Relaxed surfaces of Tl2SnTe5 (I4/mcm)

Miller indices refer to the conventional cell with roughly a = 8.3 Å, c = 15.2 Å. A slab's termination, or an adsorbate's site, needn't be the most stable one. Unless it was free, the lattice is the bulk crystal's, which may come from another functional.

A (107) slab (10 Sn, 50 Te and 20 Tl atoms), relaxed in r2SCAN+rVV10 with the first 41 atoms held:
80
Lattice="8.3762 0 0 -4.1881 30.2893 0 0 0 28.5857" pbc="T T F"
Te 2.639 29.131 11.63
Te 0 5.968 11.91
Tl 4.188 5.968 11.91
Te 1.549 13.094 12.19
Tl 0 19.086 12.437
Sn 4.188 19.086 12.437
Te -2.639 26.132 12.409
Te 5.737 12.039 12.464
Te 1.549 25.077 12.683
Tl 0 1.914 12.963
Te 4.188 1.914 12.963
Te 2.639 9.04 13.243
Te 6.827 7.986 13.517
Sn 0 15.032 13.489
Tl 4.188 15.032 13.489
Te -1.549 22.078 13.462
Te 2.639 21.024 13.736
Tl 0 28.15 14.016
Te 4.188 28.15 14.016
Te 1.549 4.987 14.296
Tl 0 10.978 14.542
Sn 4.188 10.978 14.542
Te 5.737 18.025 14.515
Te 5.737 3.932 14.57
Te 1.549 16.97 14.789
Te 0 24.096 15.069
Tl 4.188 24.096 15.069
Te 2.639 0.933 15.349
Sn 0 6.925 15.595
Tl 4.188 6.925 15.595
Te -1.549 13.971 15.568
Te 2.639 30.168 15.623
Te 2.639 12.917 15.842
Tl 0 20.043 16.122
Te 4.188 20.043 16.122
Te -2.639 27.169 16.402
Tl 0 2.871 16.648
Sn 4.188 2.871 16.648
Te 5.737 9.917 16.62
Te 1.549 26.114 16.675
Te 1.549 8.863 16.894
Te 2.663 2.311 7.489
Te -2.547 28.401 8.466
Te 1.703 29.411 8.8
Te 2.598 25.328 9.092
Tl 0.33 0.946 9.156
Tl -0.146 18.554 9.255
Te -1.433 24.083 9.258
Sn 4.156 1.195 9.387
Tl -0.099 26.875 10.023
Tl 4.146 14.057 10.347
Te -2.766 20.103 10.336
Sn 4.22 27.15 10.266
Te 1.767 21.173 10.557
Te 5.781 3.038 10.764
Tl 4.313 23.289 11.088
Tl 0.164 9.85 11.296
Sn -0.003 23.136 11.356
Te -1.554 30.266 11.449
Te 2.471 17.074 11.573
Te -1.702 16.311 11.697
Te -0.08 15.928 17.067
Tl 4.111 15.629 17.179
Te 2.459 4.845 17.452
Te -1.382 22.769 17.507
Sn 4.152 29.108 17.634
Te 6.847 5.879 17.803
Tl 0.114 29.017 17.925
Tl 0.098 11.683 18.05
Te 3.518 12.694 18.406
Tl 3.942 24.485 18.57
Sn 0.083 24.812 18.719
Te 5.746 2.129 18.889
Te 1.547 0.709 18.955
Te 0.055 7.883 19.112
Te -1.911 26.68 19.282
Te 2.858 28.151 19.927
Te 5.505 4.456 20.231
Te 1.687 24.427 20.818
Te 8.161 0.182 21.065

A (107) slab (10 Sn, 50 Te and 20 Tl atoms), relaxed in r2SCAN+rVV10 with the first 41 atoms held:
80
Lattice="8.3762 0 0 -4.1881 30.2893 0 0 0 28.5857" pbc="T T F"
Te 2.639 29.131 11.63
Te 0 5.968 11.91
Tl 4.188 5.968 11.91
Te 1.549 13.094 12.19
Tl 0 19.086 12.437
Sn 4.188 19.086 12.437
Te -2.639 26.132 12.409
Te 5.737 12.039 12.464
Te 1.549 25.077 12.683
Tl 0 1.914 12.963
Te 4.188 1.914 12.963
Te 2.639 9.04 13.243
Te 6.827 7.986 13.517
Sn 0 15.032 13.489
Tl 4.188 15.032 13.489
Te -1.549 22.078 13.462
Te 2.639 21.024 13.736
Tl 0 28.15 14.016
Te 4.188 28.15 14.016
Te 1.549 4.987 14.296
Tl 0 10.978 14.542
Sn 4.188 10.978 14.542
Te 5.737 18.025 14.515
Te 5.737 3.932 14.57
Te 1.549 16.97 14.789
Te 0 24.096 15.069
Tl 4.188 24.096 15.069
Te 2.639 0.933 15.349
Sn 0 6.925 15.595
Tl 4.188 6.925 15.595
Te -1.549 13.971 15.568
Te 2.639 30.168 15.623
Te 2.639 12.917 15.842
Tl 0 20.043 16.122
Te 4.188 20.043 16.122
Te -2.639 27.169 16.402
Tl 0 2.871 16.648
Sn 4.188 2.871 16.648
Te 5.737 9.917 16.62
Te 1.549 26.114 16.675
Te 1.549 8.863 16.894
Te 2.73 2.209 7.37
Te -2.594 28.501 8.472
Te 1.764 29.444 8.793
Te 2.632 25.322 9.103
Tl 0.319 1.104 9.173
Tl -0.122 18.591 9.247
Te -1.429 24.068 9.246
Sn 4.168 1.19 9.355
Tl -0.112 26.94 10.072
Tl 4.15 14.058 10.347
Te -2.759 20.112 10.343
Sn 4.235 27.168 10.264
Te 1.776 21.183 10.567
Te 5.744 3.058 10.762
Tl 4.339 23.3 11.054
Tl 0.164 9.864 11.295
Te 2.627 -0.003 11.419
Sn -0.005 23.144 11.353
Te 2.471 17.076 11.571
Te -1.699 16.314 11.697
Te -0.081 15.926 17.067
Tl 4.123 15.635 17.174
Te 2.459 4.846 17.452
Te -1.39 22.783 17.498
Sn 4.155 29.109 17.631
Te 6.84 5.886 17.795
Tl 0.105 29.032 17.925
Tl 0.09 11.677 18.041
Te 3.526 12.7 18.403
Tl 3.955 24.516 18.595
Sn 0.082 24.818 18.722
Te 5.741 2.132 18.893
Te 1.542 0.707 18.964
Te 0.048 7.894 19.11
Te -1.896 26.698 19.295
Te 2.849 28.144 19.911
Te 5.494 4.462 20.227
Te 1.679 24.39 20.818
Te 8.158 0.158 21.073

A (107) slab (16 Sn, 80 Te and 32 Tl atoms), relaxed in r2SCAN+rVV10 with the first 41 atoms held:
128
Lattice="8.3762 0 0 -4.1881 30.2893 0 0 0 34.9027" pbc="T T F"
Te 1.549 16.97 14.789
Te 0 24.096 15.069
Tl 4.188 24.096 15.069
Te 2.639 0.933 15.349
Sn 0 6.925 15.595
Tl 4.188 6.925 15.595
Te -1.549 13.971 15.568
Te 2.639 30.168 15.623
Te 2.639 12.917 15.842
Tl 0 20.043 16.122
Te 4.188 20.043 16.122
Te -2.639 27.169 16.402
Tl 0 2.871 16.648
Sn 4.188 2.871 16.648
Te 5.737 9.917 16.62
Te 1.549 26.114 16.675
Te 1.549 8.863 16.894
Te 0 15.989 17.174
Tl 4.188 15.989 17.174
Te -1.549 23.115 17.454
Te 6.827 5.864 17.673
Te 2.639 22.061 17.728
Tl 0 29.107 17.701
Sn 4.188 29.107 17.701
Te 2.639 4.809 17.947
Tl 0 11.935 18.227
Te 4.188 11.935 18.227
Te 5.737 19.062 18.507
Te 5.737 1.81 18.726
Te 1.549 18.007 18.781
Sn 0 25.053 18.754
Tl 4.188 25.053 18.754
Te 1.549 0.756 19
Te 0 7.882 19.28
Tl 4.188 7.882 19.28
Te -1.549 15.008 19.56
Te 2.639 13.953 19.834
Tl 0 21 19.806
Sn 4.188 21 19.806
Te 2.639 28.046 19.779
Te -1.549 26.991 20.053
Te 0.977 30.109 7.763
Te -3.138 28.323 8.178
Tl 7.739 0.306 9.061
Te 1.174 2.576 9.078
Tl 0.053 18.337 9.248
Te -1.716 24.337 9.278
Te 2.297 25.215 9.535
Sn 3.62 1.263 9.56
Tl -0.249 27.369 9.923
Te 1.514 21.157 10.138
Tl 4.248 14.295 10.409
Te -2.591 20.143 10.369
Sn 4.15 27.09 10.36
Te 5.512 3.058 10.549
Sn -0.288 22.951 11.138
Tl 4.231 22.934 11.177
Te 2.555 17.119 11.326
Tl 0.207 10.257 11.392
Te -1.575 16.201 11.497
Te 2.653 29.138 11.664
Te -1.542 30.071 11.735
Te 0.157 5.581 11.927
Tl 3.837 5.607 12.176
Te 1.443 25.019 12.237
Sn 4.218 19.071 12.335
Te 1.675 13.084 12.44
Te -2.62 26.131 12.408
Te 5.77 11.984 12.478
Tl 0.119 1.98 12.577
Tl -0.021 19.238 12.58
Te 4.175 1.939 13.043
Te 7.062 7.561 13.176
Te 2.601 8.963 13.398
Sn -0.017 15.035 13.425
Te -1.59 22.167 13.521
Tl 4.252 15.134 13.663
Te 2.714 21.003 13.764
Tl 0.122 27.911 13.911
Te 4.294 28.168 13.973
Sn 4.194 10.94 14.468
Te 5.77 3.963 14.625
Te 5.699 18.086 14.554
Te 1.684 4.887 14.738
Tl -0.076 11.067 14.674
Te 4.379 3.717 20.358
Tl 0.02 3.894 20.521
Te -2.48 23.007 20.634
Te 5.887 10.888 20.844
Tl 4.021 16.89 20.802
Te 1.636 9.917 20.924
Sn 0.028 16.945 20.879
Te 1.411 24.083 21.01
Tl 4.088 0.055 21.419
Te 4.14 29.959 21.391
Te 6.679 6.818 21.813
Sn 4.264 12.89 21.812
Te 2.513 5.895 21.993
Te -1.717 18.93 21.997
Tl 0.194 13.024 22.087
Te 2.742 20.357 22.156
Tl 4.194 25.759 22.313
Te -0.238 25.994 22.352
Sn -0.003 8.755 22.852
Te 1.504 16.011 22.949
Te 5.755 2.67 23.046
Te 5.844 14.863 23.031
Te 1.543 1.707 23.168
Tl 4.176 8.904 23.197
Te 2.609 28.775 23.616
Tl -1.161 21.924 23.685
Te 3.83 22.363 23.659
Sn 4.016 4.679 23.93
Te 2.878 12.146 24.146
Te -1.436 10.71 24.237
Tl -0.037 4.763 24.311
Tl 4.165 17.766 24.335
Te -1.063 18.835 24.652
Sn -0.039 0.33 25.093
Te 1.409 7.869 25.105
Tl 3.838 0.19 25.237
Te 5.513 6.497 25.434
Te 4.42 14.102 25.397
Te 6.524 2.305 25.858
Te 2.65 3.539 26.081
Te -0.143 9.683 26.547
Te -2.818 29.691 27.136
Te 3.965 5.551 27.574

A (213) slab (8 Sn, 40 Te and 16 Tl atoms), relaxed in r2SCAN+rVV10 with the first 27 atoms held:
64
Lattice="9.6467 0 0 3.6365 18.3732 0 0 0 25.7893" pbc="T T F"
Te 3.446 6.746 10.881
Sn 4.823 2.864 10.968
Tl 6.642 12.051 10.968
Te 4.791 15.032 11.273
Te 6.2 0.473 11.446
Te 2.101 2.696 11.604
Tl 9.647 5.728 11.721
Te 11.465 14.915 11.721
Te 7.546 8.759 11.838
Te 3.446 10.983 11.996
Te 8.492 14.797 12.169
Sn 4.823 8.592 12.475
Tl 6.642 17.778 12.475
Te 6.2 4.71 12.561
Te 7.828 2.269 13.228
Tl 9.647 11.456 13.228
Te 13.093 18.201 13.895
Tl 3.005 5.133 13.982
Sn 4.823 14.32 13.982
Te 10.802 8.115 14.287
Te 6.2 11.928 14.46
Te 11.748 14.152 14.618
Te 7.828 7.997 14.735
Tl 9.647 17.184 14.735
Te 3.909 1.842 14.852
Te 9.456 4.066 15.01
Te 4.855 7.879 15.183
Sn 8.466 9.885 7.504
Tl 3.544 7.638 7.727
Te 5.401 15.968 7.738
Tl 6.742 0.819 7.918
Te 7.217 13.803 7.878
Te 4.99 3.495 8.332
Te 9.734 7.354 8.511
Te 5.798 9.803 8.553
Te 1.463 3.205 8.915
Te 11.357 15.735 8.93
Te 7.143 17.854 8.918
Te 8.325 3.4 8.981
Tl 3.398 12.36 8.992
Tl 6.663 6.541 9.392
Sn 8.647 15.55 9.509
Te 9.728 11.622 9.567
Te 11.274 9.147 10.162
Tl 9.437 0.345 10.337
Tl 3.018 10.733 15.33
Sn 1.146 1.673 15.567
Te 6.296 16.013 15.695
Tl 6.289 4.324 16.25
Te 7.921 13.759 16.215
Sn 10.788 7.346 16.991
Tl 12.766 16.791 17.058
Te 4.668 0.997 17.425
Te 7.436 1.241 17.515
Te 2.606 5.116 17.472
Tl 5.965 10.768 17.489
Sn 11.357 13.482 17.541
Te 8.098 7.261 17.68
Te 9.797 11.141 17.73
Te 9.6 15.573 17.932
Te 1.095 1.031 18.195
Te 4.202 13.391 18.433
Te 2.218 9.465 18.498
Tl 9.354 4.031 18.635

A (110) slab (4 Sn, 20 Te and 8 Tl atoms), relaxed in r2SCAN+rVV10 with the first 8 atoms held:
32
Lattice="9.6467 0 0 -2.3737 9.3501 0 0 0 26.2457" pbc="T T F"
Te 7.083 5.746 12.352
Te 3.827 8.279 12.352
Tl 0 0 13.123
Tl 6.642 2.338 13.123
Tl 3.636 4.675 13.123
Tl 0.631 7.013 13.123
Te 3.446 1.071 13.893
Te 0.19 3.604 13.893
Tl 0.582 6.948 7.422
Te 3.74 8.207 7.947
Tl 6.94 9.164 7.881
Te 7.056 5.614 7.97
Sn 4.913 0.055 10.14
Te 4.792 2.802 10.051
Te 1.475 5.307 10.101
Te 5.423 6.95 10.145
Te 1.862 2.347 10.175
Sn 8.411 4.626 10.166
Te -0.156 8.628 10.164
Te 8.403 1.858 10.262
Te 2.392 6.533 15.984
Te 7.485 0.632 16.145
Te 1.787 2.275 16.101
Te 5.854 3.953 16.081
Sn -1.097 4.73 16.106
Te 5.499 7.022 16.071
Sn 2.401 9.301 16.08
Te -1.218 7.477 16.195
Te 3.42 0.939 18.275
Te 0.103 3.532 18.299
Tl 3.303 4.489 18.364
Tl 6.592 2.273 18.824

A (101) slab (4 Sn, 20 Te and 8 Tl atoms), relaxed in r2SCAN+rVV10 with the first 12 atoms held:
32
Lattice="8.3762 0 0 -4.1881 8.6901 0 0 0 28.1238" pbc="T T F"
Sn 0 7.989 11.386
Tl 4.188 7.989 11.386
Te 1.549 5.714 11.903
Te 5.737 5.189 12.858
Tl 0 2.635 13.221
Te 4.188 2.635 13.221
Te 2.639 0.081 13.585
Te 2.639 8.246 14.539
Tl 0 5.971 15.056
Sn 4.188 5.971 15.056
Te 2.639 3.695 15.572
Te 6.827 3.17 16.527
Te -1.586 3.494 7.349
Sn 0.259 1.257 7.536
Tl 4.492 1.012 7.807
Te 2.816 7.771 8.259
Te -1.634 7.283 9.253
Te -0.133 4.579 9.561
Tl 4.078 4.674 9.637
Te 1.471 2.211 10.001
Te 5.711 1.593 10.897
Te 0.001 0.619 16.844
Tl 4.316 0.793 17.067
Te -2.627 6.762 17.224
Te 1.41 6.149 18.252
Sn -0.056 3.781 18.827
Tl 4.257 4.082 18.824
Te 1.684 1.652 19.2
Te -0.071 7.59 20.087
Tl 3.805 8.007 20.123
Te 5.58 1.43 20.362
Te -1.598 4.203 21.009
